Relaxed crystal structures

Pt2In (I41/amd), relaxed in r2SCAN:
{"group": "I4_1/amd", "origin": 2, "cell": {"a": 3.992, "c": 25.13}, "sites": [["In", "8e", 0, 0.25, 0.2964], ["Pt", "8e", 0, 0.25, 0.1229], ["Pt", "8e", 0, 0.25, 0.7914]]}

NbPt2 (Immm), relaxed in PBEsol:
{"group": "Immm", "cell": {"a": 2.79, "b": 3.952, "c": 8.457}, "sites": [["Nb", "2a", 0, 0, 0], ["Pt", "4i", 0, 0, 0.3355]]}

MgPt2 (Fd-3m), relaxed in r2SCAN:
{"group": "Fd-3m", "origin": 2, "cell": {"a": 7.447}, "sites": [["Mg", "8a", 0.125, 0.125, 0.125], ["Pt", "16d", 0.5, 0.5, 0.5]]}
